Relaxed structures from a DFT study of Zr on Al's site at the intrinsic stacking fault on (111) in AlSb (F-43m)

They can include metastable forms, forms that only their symmetry keeps from distorting, and reference structures, such as a clean host or a free molecule. Many lattices were held, and may come from another functional. Learned potentials proposed many of the starting structures, and made any amorphous part.

A periodic cell with the fault and a point defect at one site (95 Al, 96 Sb and 1 Zr atoms, charge +1), relaxed in r2SCAN:
192
Lattice="13.1117 -7.5701 0 0 15.1401 0 0 0 28.5801" pbc="T T T"
Sb 6.555 -3.785 2.655
Sb 10.928 -3.786 2.658
Sb 0 0 2.657
Sb 4.37 0 2.657
Sb 8.741 0 2.654
Sb 2.185 3.785 2.657
Sb 6.554 3.784 2.658
Sb 10.927 3.785 2.654
Sb 0 7.57 2.655
Sb 4.371 7.57 2.654
Sb 8.742 7.57 2.654
Sb 2.185 11.357 2.658
Al 8.741 -5.046 3.539
Al 2.185 -1.26 3.545
Al 6.556 -1.262 3.54
Al 10.926 -1.261 3.539
Al 0.002 2.523 3.545
Al 4.369 2.522 3.545
Al 8.742 2.524 3.539
Al 2.185 6.309 3.541
Al 6.557 6.309 3.539
Al 10.926 6.308 3.541
Al 0 10.093 3.539
Al 4.371 10.093 3.539
Sb 8.738 -5.045 6.216
Sb 2.185 -1.26 6.225
Sb 6.556 -1.262 6.219
Sb 10.923 -1.26 6.216
Sb 0.002 2.522 6.225
Sb 4.369 2.522 6.225
Sb 8.744 2.525 6.216
Sb 2.185 6.309 6.219
Sb 6.559 6.31 6.216
Sb 10.926 6.308 6.219
Sb 0 10.09 6.216
Sb 4.37 10.09 6.216
Al 10.923 -6.307 7.098
Al 8.741 -2.523 7.104
Al 13.109 -2.52 7.098
Al 2.185 1.262 7.118
Al 6.56 1.263 7.098
Al 10.926 1.262 7.103
Al 4.374 5.05 7.098
Al 8.741 5.047 7.104
Al 2.185 8.831 7.104
Al 6.556 8.832 7.103
Al -0.001 12.613 7.098
Al 4.372 12.613 7.098
Sb 8.738 -2.522 9.783
Sb 13.097 -2.514 9.778
Sb 2.185 1.261 9.811
Sb 6.571 1.269 9.777
Sb 10.926 1.261 9.781
Sb 8.743 5.048 9.783
Sb 4.384 5.056 9.777
Sb 2.185 8.828 9.783
Sb 6.556 8.831 9.781
Sb 10.911 8.839 9.778
Sb -0.001 12.6 9.778
Sb 4.371 12.6 9.778
Al 4.397 -0.016 10.639
Al 2.185 3.816 10.639
Al 13.085 7.554 10.64
Al 10.921 -3.782 10.679
Al 8.748 -0.002 10.681
Al 13.11 0.006 10.681
Al 6.561 3.788 10.679
Al 10.922 3.78 10.681
Al 4.372 7.576 10.681
Al 8.735 7.568 10.681
Al 2.185 11.348 10.68
Al 6.56 11.35 10.681
Sb 4.504 -0.077 13.337
Sb 2.185 3.939 13.337
Sb 12.977 7.492 13.338
Sb 10.92 -3.781 13.37
Sb 8.765 -0.009 13.37
Sb 13.106 0.025 13.37
Sb 6.563 3.789 13.37
Sb 10.908 3.768 13.37
Sb 4.375 7.594 13.37
Sb 8.717 7.562 13.37
Sb 2.185 11.347 13.37
Sb 6.575 11.338 13.37
Zr 2.185 1.261 14.211
Al 8.738 -2.522 14.29
Al 13.062 -2.476 14.3
Al 6.622 1.281 14.3
Al 10.926 1.261 14.294
Al 8.744 5.048 14.29
Al 13.095 4.98 14.3
Al 4.42 5.093 14.3
Al 2.185 8.828 14.29
Al 6.556 8.831 14.294
Al 10.86 8.851 14.3
Al 4.387 12.55 14.3
Sb 8.74 -2.523 16.972
Sb 13.104 -2.515 16.978
Sb 2.186 1.261 17.03
Sb 6.568 1.264 16.978
Sb 10.927 1.262 16.975
Sb 8.742 5.047 16.972
Sb 13.109 5.035 16.978
Sb 4.379 5.055 16.978
Sb 2.186 8.83 16.972
Sb 6.556 8.832 16.975
Sb 10.915 8.835 16.978
Sb 4.374 12.605 16.978
Al 6.564 -3.79 17.878
Al 10.921 -3.781 17.878
Al 4.408 -0.021 17.886
Al 8.75 -0.004 17.878
Al 2.186 3.827 17.886
Al 6.562 3.788 17.878
Al 10.919 3.78 17.878
Al 13.075 7.549 17.887
Al 0 7.579 17.878
Al 4.371 7.579 17.878
Al 8.734 7.566 17.878
Al 2.186 11.348 17.878
Sb 6.557 -3.786 20.547
Sb 10.924 -3.784 20.547
Sb 8.743 0 20.547
Sb 6.558 3.786 20.546
Sb 10.926 3.784 20.548
Sb -0.001 7.571 20.547
Sb 4.371 7.571 20.547
Sb 8.74 7.57 20.547
Sb 2.185 11.352 20.547
Sb 4.374 -0.002 20.553
Sb 2.185 3.789 20.553
Sb 13.109 7.568 20.554
Al 8.741 -5.048 21.44
Al 13.108 -5.044 21.438
Al 6.563 -1.266 21.442
Al 10.927 -1.261 21.44
Al 4.375 2.526 21.437
Al 8.742 2.523 21.44
Al 2.185 6.316 21.442
Al 6.556 6.309 21.44
Al 10.92 6.305 21.442
Al -0.001 10.094 21.44
Al 4.372 10.093 21.44
Al 2.186 13.874 21.438
Sb 8.741 -5.047 24.111
Sb 2.185 -1.261 24.11
Sb 6.556 -1.262 24.113
Sb 10.927 -1.262 24.112
Sb 0 2.523 24.11
Sb 4.37 2.523 24.109
Sb 8.741 2.523 24.111
Sb 2.185 6.309 24.113
Sb 6.556 6.308 24.111
Sb 10.926 6.308 24.113
Sb 0 10.094 24.111
Sb 4.371 10.094 24.111
Al 10.927 -6.308 25
Al 4.37 -2.523 25
Al 8.742 -2.524 25.002
Al 2.186 1.262 25
Al 6.556 1.262 25
Al 10.927 1.262 25.001
Al 0 5.047 25.001
Al 4.371 5.047 25
Al 8.74 5.046 25.002
Al 2.185 8.833 25.002
Al 6.556 8.832 25.001
Al 0.001 12.617 25.001
Sb 10.927 -6.308 27.674
Sb 4.37 -2.523 27.674
Sb 8.742 -2.524 27.674
Sb 2.185 1.262 27.673
Sb 6.555 1.262 27.674
Sb 10.926 1.262 27.673
Sb 0 5.046 27.674
Sb 4.37 5.046 27.674
Sb 8.74 5.046 27.675
Sb 2.185 8.833 27.675
Sb 6.556 8.832 27.673
Sb 0 12.617 27.674
Al 6.556 -3.785 28.56
Al 10.928 -3.785 28.562
Al 0.001 0 28.561
Al 4.37 0 28.561
Al 8.741 0 28.559
Al 2.185 3.785 28.561
Al 6.555 3.785 28.562
Al 10.927 3.785 28.559
Al 0 7.57 28.56
Al 4.371 7.57 28.559
Al 8.742 7.57 28.559
Al 2.185 11.356 28.562

A periodic cell with the fault and a point defect at one site (95 Al, 96 Sb and 1 Zr atoms, charge +1), relaxed in r2SCAN:
192
Lattice="13.1117 -7.5701 0 0 15.1401 0 0 0 28.5801" pbc="T T T"
Sb 6.552 -3.783 2.646
Sb 10.926 -3.784 2.649
Sb 4.372 0 2.649
Sb 2.186 3.786 2.649
Sb 6.561 3.787 2.646
Sb 10.926 3.784 2.649
Sb 0 7.565 2.646
Sb 8.74 7.57 2.649
Sb 2.186 11.354 2.649
Sb 0 0 2.652
Sb 8.741 0 2.652
Sb 4.371 7.57 2.652
Al 8.737 -5.044 3.523
Al 2.187 -1.263 3.531
Al 6.557 -1.261 3.536
Al 10.926 -1.262 3.536
Al 0 2.525 3.531
Al 4.375 2.526 3.523
Al 8.742 2.523 3.536
Al 2.186 6.308 3.536
Al 6.556 6.309 3.536
Al 10.925 6.307 3.531
Al 0 10.088 3.523
Al 4.371 10.093 3.536
Sb 8.724 -5.037 6.201
Sb 2.194 -1.267 6.213
Sb 6.557 -1.262 6.216
Sb 10.926 -1.261 6.216
Sb 0 2.533 6.214
Sb 4.388 2.533 6.201
Sb 8.741 2.522 6.216
Sb 2.186 6.309 6.216
Sb 6.555 6.308 6.216
Sb 10.918 6.303 6.213
Sb 0 10.074 6.201
Sb 4.371 10.093 6.216
Al 10.912 -6.3 7.053
Al 4.379 -2.528 7.107
Al 8.743 -2.519 7.106
Al 2.2 1.27 7.053
Al 6.559 1.258 7.107
Al 10.923 1.261 7.107
Al 8.733 5.042 7.107
Al 0 5.056 7.107
Al 4.37 5.051 7.106
Al 2.19 8.831 7.106
Al 6.553 8.828 7.107
Al 0 12.6 7.053
Sb 10.819 -6.246 9.747
Sb 2.295 1.325 9.747
Sb 0 12.491 9.747
Sb 4.378 -2.527 9.787
Sb 8.726 -2.51 9.785
Sb 10.924 1.242 9.785
Sb 6.575 1.269 9.785
Sb 8.734 5.042 9.787
Sb 0 5.055 9.787
Sb 4.386 5.059 9.785
Sb 2.189 8.812 9.785
Sb 6.538 8.839 9.785
Al 6.559 -3.786 10.703
Al 10.914 -3.729 10.71
Zr 0.001 0 10.701
Al 4.427 -0.017 10.71
Al 8.742 0 10.704
Al 10.884 3.745 10.71
Al 2.199 3.842 10.71
Al 6.553 3.783 10.703
Al 0.001 7.573 10.703
Al 4.371 7.57 10.704
Al 8.686 7.553 10.71
Al 2.228 11.315 10.71
Sb 6.557 -3.786 13.386
Sb 10.924 -3.775 13.39
Sb 4.381 -0.003 13.39
Sb 8.742 0 13.385
Sb 2.189 3.795 13.39
Sb 6.555 3.784 13.386
Sb 10.919 3.777 13.39
Sb 0 7.571 13.386
Sb 4.371 7.57 13.385
Sb 8.731 7.567 13.39
Sb 2.193 11.347 13.39
Sb 0 0 13.504
Al 10.88 -6.281 14.32
Al 4.376 -2.527 14.297
Al 8.734 -2.518 14.296
Al 2.232 1.288 14.32
Al 6.564 1.265 14.296
Al 10.926 1.253 14.296
Al 8.736 5.043 14.297
Al 0 5.053 14.297
Al 4.378 5.052 14.296
Al 2.187 8.823 14.296
Al 6.548 8.835 14.296
Al 0 12.562 14.32
Sb 10.919 -6.303 16.995
Sb 4.372 -2.524 16.978
Sb 8.74 -2.522 16.977
Sb 2.194 1.267 16.995
Sb 6.559 1.263 16.977
Sb 10.927 1.259 16.977
Sb 0.001 5.047 16.978
Sb 4.373 5.049 16.977
Sb 8.741 5.046 16.978
Sb 2.186 8.829 16.977
Sb 6.554 8.833 16.977
Sb 0.001 12.607 16.995
Al 6.557 -3.785 17.873
Al 10.925 -3.775 17.878
Al 0.001 0 17.87
Al 4.38 -0.003 17.878
Al 8.742 0 17.874
Al 2.188 3.795 17.878
Al 6.556 3.785 17.873
Al 10.92 3.779 17.878
Al 0.001 7.571 17.873
Al 4.371 7.57 17.873
Al 8.733 7.567 17.878
Al 2.193 11.349 17.878
Sb 6.556 -3.785 20.543
Sb 10.926 -3.783 20.547
Sb 0 0 20.54
Sb 4.373 -0.001 20.547
Sb 8.741 0 20.544
Sb 2.186 3.787 20.547
Sb 6.556 3.785 20.543
Sb 10.925 3.784 20.547
Sb 0 7.57 20.543
Sb 4.371 7.57 20.544
Sb 8.74 7.569 20.547
Sb 2.187 11.354 20.547
Al 8.741 -5.046 21.433
Al 2.186 -1.262 21.432
Al 6.558 -1.263 21.435
Al 10.927 -1.26 21.435
Al 0 2.523 21.432
Al 4.372 2.524 21.433
Al 8.74 2.522 21.435
Al 2.186 6.31 21.435
Al 6.554 6.307 21.435
Al 10.927 6.308 21.432
Al 0 10.092 21.433
Al 4.373 10.092 21.435
Sb 8.741 -5.047 24.107
Sb 2.185 -1.261 24.105
Sb 6.557 -1.262 24.107
Sb 10.926 -1.261 24.107
Sb 0 2.522 24.105
Sb 4.371 2.523 24.107
Sb 8.741 2.523 24.107
Sb 2.186 6.309 24.107
Sb 6.555 6.308 24.107
Sb 10.928 6.309 24.105
Sb 0 10.093 24.107
Sb 4.371 10.093 24.107
Al 10.927 -6.309 24.993
Al 4.37 -2.523 24.991
Al 8.742 -2.524 24.994
Al 2.186 1.262 24.993
Al 6.556 1.261 24.994
Al 10.926 1.262 24.994
Al 0 5.046 24.991
Al 4.37 5.047 24.994
Al 8.742 5.047 24.991
Al 2.186 8.832 24.994
Al 6.556 8.831 24.994
Al 0 12.617 24.993
Sb 10.927 -6.309 27.668
Sb 4.37 -2.523 27.665
Sb 8.741 -2.523 27.668
Sb 2.185 1.261 27.668
Sb 6.556 1.261 27.669
Sb 10.926 1.261 27.668
Sb 0 5.045 27.665
Sb 4.371 5.047 27.669
Sb 8.742 5.047 27.665
Sb 2.186 8.831 27.668
Sb 6.556 8.831 27.668
Sb 0 12.617 27.668
Al 6.555 -3.784 28.55
Al 6.558 3.786 28.55
Al 0 7.568 28.55
Al 10.927 -3.785 28.551
Al 0 0 28.553
Al 4.371 0 28.551
Al 8.741 0 28.554
Al 2.185 3.785 28.551
Al 10.926 3.785 28.552
Al 4.371 7.57 28.554
Al 8.742 7.57 28.552
Al 2.186 11.355 28.552

A periodic cell with the fault and a point defect at one site (95 Al, 96 Sb and 1 Zr atoms, charge +1), relaxed in r2SCAN:
192
Lattice="13.1117 -7.5701 0 0 15.1401 0 0 0 28.5801" pbc="T T T"
Sb 6.556 -3.786 2.663
Sb 10.927 -3.786 2.662
Sb 0 0 2.66
Sb 4.369 0 2.662
Sb 8.741 0 2.661
Sb 2.185 3.784 2.662
Sb 6.555 3.784 2.662
Sb 10.927 3.786 2.662
Sb 0 7.571 2.663
Sb 4.37 7.57 2.661
Sb 8.742 7.57 2.662
Sb 2.184 11.356 2.662
Al 2.184 -1.261 3.549
Al 6.556 -1.261 3.547
Al 10.926 -1.262 3.547
Al 0 2.523 3.549
Al 8.741 2.523 3.547
Al 2.185 6.308 3.547
Al 6.556 6.309 3.547
Al 10.927 6.309 3.549
Al 4.37 10.093 3.547
Al 8.742 -5.047 3.55
Al 4.369 2.523 3.55
Al 0 10.095 3.55
Sb 8.743 -5.048 6.227
Sb 2.185 -1.262 6.226
Sb 6.557 -1.261 6.223
Sb 10.926 -1.262 6.223
Sb 0.001 2.523 6.226
Sb 4.37 2.522 6.226
Sb 8.742 2.523 6.223
Sb 2.186 6.308 6.223
Sb 6.556 6.309 6.223
Sb 10.928 6.309 6.226
Sb 0 10.095 6.226
Sb 4.371 10.093 6.223
Al 10.929 -6.309 7.113
Al 4.372 -2.524 7.107
Al 8.741 -2.523 7.108
Al 2.184 1.261 7.113
Al 6.557 1.262 7.108
Al 10.927 1.261 7.108
Al 0.001 5.047 7.107
Al 4.372 5.047 7.108
Al 8.741 5.046 7.107
Al 2.186 8.831 7.108
Al 6.556 8.832 7.108
Al 0.001 12.618 7.113
Sb 10.929 -6.309 9.793
Sb 4.375 -2.525 9.784
Sb 8.741 -2.522 9.784
Sb 2.185 1.261 9.793
Sb 6.559 1.262 9.784
Sb 10.927 1.259 9.784
Sb 0.001 5.05 9.784
Sb 4.373 5.048 9.784
Sb 8.739 5.045 9.783
Sb 2.187 8.829 9.784
Sb 6.555 8.832 9.784
Sb 0.001 12.618 9.793
Al 6.559 -3.786 10.678
Al 10.927 -3.781 10.671
Al 0.001 0 10.69
Al 4.376 -0.002 10.671
Al 8.742 0 10.678
Al 2.187 3.789 10.671
Al 6.556 3.784 10.678
Al 10.924 3.782 10.671
Al 0.001 7.572 10.678
Al 4.372 7.57 10.678
Al 8.739 7.568 10.671
Al 2.19 11.352 10.671
Sb 6.561 -3.787 13.369
Sb 10.927 -3.768 13.363
Sb 0.001 0 13.396
Sb 4.387 -0.009 13.363
Sb 8.742 0 13.367
Sb 2.187 3.802 13.363
Sb 6.554 3.783 13.369
Sb 10.913 3.776 13.363
Sb 0.001 7.573 13.369
Sb 4.372 7.57 13.367
Sb 8.727 7.561 13.363
Sb 2.201 11.346 13.363
Al 10.901 -6.294 14.225
Al 2.212 1.276 14.225
Al 0.001 12.586 14.225
Al 4.378 -2.528 14.268
Al 8.738 -2.519 14.27
Al 6.563 1.262 14.27
Al 10.925 1.255 14.27
Al 8.736 5.042 14.268
Al 0.001 5.053 14.268
Al 4.376 5.051 14.27
Al 2.189 8.825 14.27
Al 6.551 8.832 14.27
Sb 10.788 -6.228 16.922
Sb 2.325 1.342 16.922
Sb 0.001 12.456 16.922
Sb 4.379 -2.528 16.956
Sb 8.723 -2.506 16.958
Sb 10.922 1.236 16.958
Sb 6.581 1.269 16.958
Sb 8.734 5.042 16.956
Sb 0.001 5.055 16.956
Sb 4.39 5.064 16.958
Sb 2.192 8.806 16.958
Sb 6.533 8.839 16.958
Zr 0 -0.001 17.77
Al 6.56 -3.787 17.872
Al 10.912 -3.717 17.881
Al 4.438 -0.021 17.881
Al 8.742 0 17.877
Al 10.877 3.737 17.881
Al 6.554 3.783 17.871
Al 2.202 3.853 17.881
Al 8.676 7.549 17.881
Al 0.001 7.573 17.872
Al 4.372 7.57 17.877
Al 2.237 11.307 17.881
Sb 6.554 -3.783 20.542
Sb 10.918 -3.778 20.548
Sb 4.381 0.004 20.548
Sb 8.742 0 20.547
Sb 2.194 3.792 20.548
Sb 6.559 3.787 20.542
Sb 10.926 3.775 20.548
Sb 0 7.567 20.542
Sb 4.371 7.57 20.547
Sb 8.732 7.574 20.548
Sb 2.187 11.344 20.548
Sb 0.001 0 20.597
Al 8.734 -5.042 21.444
Al 6.563 -1.265 21.446
Al 10.926 -1.254 21.446
Al 4.379 2.528 21.443
Al 8.736 2.519 21.446
Al 2.187 6.316 21.446
Al 6.55 6.305 21.446
Al 0 10.084 21.443
Al 4.377 10.089 21.446
Al 2.22 -1.281 21.453
Al 0 2.562 21.453
Al 10.894 6.289 21.453
Sb 8.739 -5.046 24.114
Sb 2.188 -1.263 24.121
Sb 6.557 -1.262 24.116
Sb 10.925 -1.26 24.116
Sb -0.001 2.527 24.121
Sb 4.372 2.525 24.113
Sb 8.74 2.522 24.116
Sb 2.185 6.31 24.116
Sb 6.554 6.308 24.116
Sb 10.923 6.307 24.121
Sb -0.001 10.091 24.113
Sb 4.371 10.092 24.116
Al 10.922 -6.306 25.005
Al 4.376 -2.527 25.01
Al 8.742 -2.523 25.009
Al 2.189 1.264 25.005
Al 6.555 1.261 25.009
Al 10.925 1.262 25.009
Al 4.369 5.047 25.008
Al 8.735 5.043 25.01
Al 0 5.054 25.01
Al 2.186 8.832 25.009
Al 6.556 8.831 25.009
Al 0 12.612 25.005
Sb 10.926 -6.309 27.677
Sb 4.37 -2.524 27.681
Sb 8.741 -2.524 27.68
Sb 2.184 1.262 27.677
Sb 6.555 1.262 27.68
Sb 10.926 1.262 27.68
Sb -0.001 5.047 27.681
Sb 4.37 5.047 27.679
Sb 8.74 5.047 27.681
Sb 2.184 8.832 27.68
Sb 6.555 8.832 27.68
Sb -0.001 12.617 27.677
Al 6.556 -3.786 28.57
Al 10.926 -3.785 28.569
Al 0 0 28.566
Al 4.37 0.001 28.568
Al 8.741 0 28.568
Al 2.185 3.785 28.568
Al 6.554 3.785 28.569
Al 10.926 3.785 28.568
Al -0.001 7.571 28.57
Al 4.37 7.57 28.568
Al 8.741 7.57 28.568
Al 2.184 11.355 28.568

A periodic cell with the fault and a point defect at one site (95 Al, 96 Sb and 1 Zr atoms, charge +1), relaxed in r2SCAN:
192
Lattice="13.1117 -7.5701 0 0 15.1401 0 0 0 28.5801" pbc="T T T"
Al 6.563 -3.789 0
Al 10.92 -3.781 0
Al 4.417 -0.026 0.026
Al 8.749 -0.003 0
Al 2.186 3.837 0.026
Al 6.564 3.789 0
Al 10.922 3.781 0
Al 13.067 7.544 0.027
Al 0 7.577 0
Al 4.373 7.577 0
Al 8.735 7.567 0
Al 2.186 11.347 0
Sb 6.558 -3.787 2.671
Sb 10.925 -3.784 2.669
Sb 4.379 -0.005 2.69
Sb 8.744 -0.001 2.671
Sb 2.186 3.794 2.69
Sb 6.559 3.786 2.67
Sb 10.926 3.783 2.67
Sb 0 7.572 2.671
Sb 4.372 7.572 2.671
Sb 8.74 7.57 2.67
Sb 13.104 7.565 2.69
Sb 2.186 11.352 2.669
Al 8.742 -5.048 3.563
Al 13.107 -5.044 3.564
Al 6.568 -1.268 3.572
Al 10.928 -1.261 3.563
Al 4.377 2.526 3.564
Al 8.742 2.522 3.563
Al 2.186 6.321 3.572
Al 6.556 6.309 3.563
Al 10.916 6.302 3.572
Al 0 10.094 3.563
Al 4.373 10.094 3.563
Al 2.186 13.872 3.564
Sb 8.742 -5.047 6.234
Sb 2.186 -1.262 6.235
Sb 6.559 -1.263 6.241
Sb 10.927 -1.262 6.234
Sb 0 2.523 6.235
Sb 4.371 2.523 6.235
Sb 8.742 2.523 6.234
Sb 2.186 6.311 6.241
Sb 6.556 6.308 6.234
Sb 10.924 6.307 6.241
Sb 0 10.093 6.234
Sb 4.371 10.093 6.234
Al 10.926 -6.308 7.124
Al 4.371 -2.524 7.124
Al 8.744 -2.525 7.126
Al 2.186 1.262 7.122
Al 6.557 1.262 7.124
Al 10.927 1.262 7.123
Al 0 5.047 7.124
Al 4.372 5.047 7.124
Al 8.739 5.045 7.126
Al 2.186 8.835 7.126
Al 6.556 8.832 7.122
Al 0 12.616 7.124
Sb 10.927 -6.308 9.796
Sb 4.37 -2.523 9.796
Sb 8.742 -2.524 9.797
Sb 2.185 1.262 9.794
Sb 6.556 1.262 9.796
Sb 10.927 1.262 9.794
Sb 0 5.046 9.796
Sb 4.371 5.046 9.796
Sb 8.741 5.046 9.797
Sb 2.185 8.833 9.797
Sb 6.556 8.832 9.794
Sb 0.001 12.617 9.796
Al 6.556 -3.786 10.688
Al 10.927 -3.785 10.69
Al 0.001 0 10.688
Al 4.371 0 10.688
Al 8.742 0 10.687
Al 2.186 3.785 10.688
Al 6.556 3.785 10.69
Al 10.927 3.785 10.687
Al 0 7.57 10.688
Al 4.371 7.57 10.687
Al 8.741 7.57 10.687
Al 2.186 11.356 10.69
Sb 6.555 -3.786 13.373
Sb 10.926 -3.785 13.376
Sb 0 0 13.374
Sb 4.37 0 13.374
Sb 8.741 0.001 13.373
Sb 2.185 3.785 13.374
Sb 6.556 3.785 13.376
Sb 10.927 3.784 13.373
Sb -0.001 7.57 13.373
Sb 4.371 7.57 13.373
Sb 8.741 7.571 13.373
Sb 2.185 11.354 13.375
Al 10.926 -6.309 14.268
Al 4.371 -2.524 14.267
Al 8.739 -2.523 14.266
Al 2.185 1.261 14.269
Al 6.556 1.261 14.267
Al 10.926 1.262 14.27
Al 0 5.047 14.267
Al 4.37 5.047 14.267
Al 8.743 5.048 14.266
Al 2.185 8.829 14.266
Al 6.556 8.831 14.27
Al -0.001 12.617 14.267
Sb 10.925 -6.309 16.956
Sb 4.372 -2.525 16.956
Sb 8.737 -2.52 16.953
Sb 2.185 1.262 16.958
Sb 6.558 1.262 16.956
Sb 10.927 1.262 16.958
Sb 0 5.049 16.956
Sb 4.372 5.049 16.956
Sb 8.746 5.05 16.953
Sb 2.186 8.826 16.953
Sb 6.556 8.832 16.958
Sb -0.001 12.615 16.956
Al 6.557 -3.786 17.846
Al 10.923 -3.782 17.832
Al 4.373 -0.001 17.839
Al 8.742 0.001 17.846
Al 2.186 3.787 17.839
Al 6.561 3.788 17.832
Al 10.927 3.784 17.846
Al 0 7.571 17.846
Al 4.372 7.571 17.846
Al 8.741 7.571 17.846
Al 2.186 11.35 17.832
Al -0.001 15.139 17.839
Sb 6.557 -3.786 20.525
Sb 10.91 -3.775 20.51
Sb 4.379 -0.005 20.52
Sb 8.743 0 20.525
Sb 2.185 3.795 20.52
Sb 6.573 3.795 20.51
Sb 10.926 3.784 20.525
Sb 0 7.571 20.525
Sb 4.372 7.571 20.525
Sb 8.74 7.57 20.525
Sb 13.103 7.565 20.521
Sb 2.186 11.335 20.51
Al 13.099 -5.039 21.36
Al 6.564 -1.266 21.414
Al 10.929 -1.257 21.416
Al 4.384 2.531 21.359
Al 8.744 2.52 21.416
Al 13.108 2.523 21.416
Al 2.186 6.318 21.415
Al 6.555 6.312 21.416
Al 10.918 6.304 21.415
Al 4.375 10.093 21.416
Al 8.739 10.09 21.416
Al 2.186 13.863 21.359
Sb 13.002 -4.983 24.055
Sb 6.564 -1.266 24.094
Sb 10.912 -1.249 24.095
Sb 8.76 2.53 24.095
Sb 13.109 2.504 24.095
Sb 4.482 2.587 24.054
Sb 2.186 6.317 24.094
Sb 6.571 6.321 24.095
Sb 10.919 6.304 24.094
Sb 4.375 10.074 24.095
Sb 8.724 10.1 24.095
Sb 2.186 13.75 24.054
Al 8.745 -2.525 25.006
Al 13.101 -2.466 25.012
Al 6.612 1.243 25.013
Zr 2.185 1.261 24.996
Al 10.927 1.262 25.008
Al 8.738 5.044 25.006
Al 13.068 5.008 25.013
Al 4.382 5.104 25.013
Al 2.186 8.835 25.006
Al 6.557 8.831 25.008
Al 10.872 8.813 25.012
Al 4.415 12.578 25.013
Sb 10.918 -6.304 27.683
Sb 8.74 -2.522 27.678
Sb 13.104 -2.518 27.683
Sb 6.566 1.266 27.683
Sb 10.927 1.262 27.68
Sb 8.744 5.048 27.678
Sb 4.38 5.052 27.683
Sb 2.186 8.829 27.678
Sb 6.557 8.832 27.68
Sb 0 12.607 27.683
Sb 4.372 12.606 27.683
Sb 2.186 1.262 27.809
